Relaxed point defects in HoRhSi3 (I4mm)

Each is one defect in a periodic cell, named by the atoms that it adds and removes. Nearby atoms may have rearranged, and its site needn't be the most stable one. Unless it was free, the lattice is the bulk crystal's, which may come from another functional.

One interstitial H atom (HHo2Rh2Si6), relaxed in r2SCAN with the lattice free:
11
Lattice="0.0113 -0.1589 -9.7076 -2.0335 1.9005 -14.5257 4.1283 4.3042 0.0615" pbc="T T T"
Si -0.014 3.685 -23.439
Ho 0.034 3.864 -19.381
Si 2.016 4.44 -16.968
Rh -0.023 3.949 -16.036
Si -0.049 1.857 -12.29
Si 1.933 4.067 -12.217
Ho 3.996 4.11 -9.589
H 2.009 3.648 -8.66
Si 0.039 1.998 -7.398
Rh 4.053 4.147 -6.321
Si -0.075 0.036 -4.08
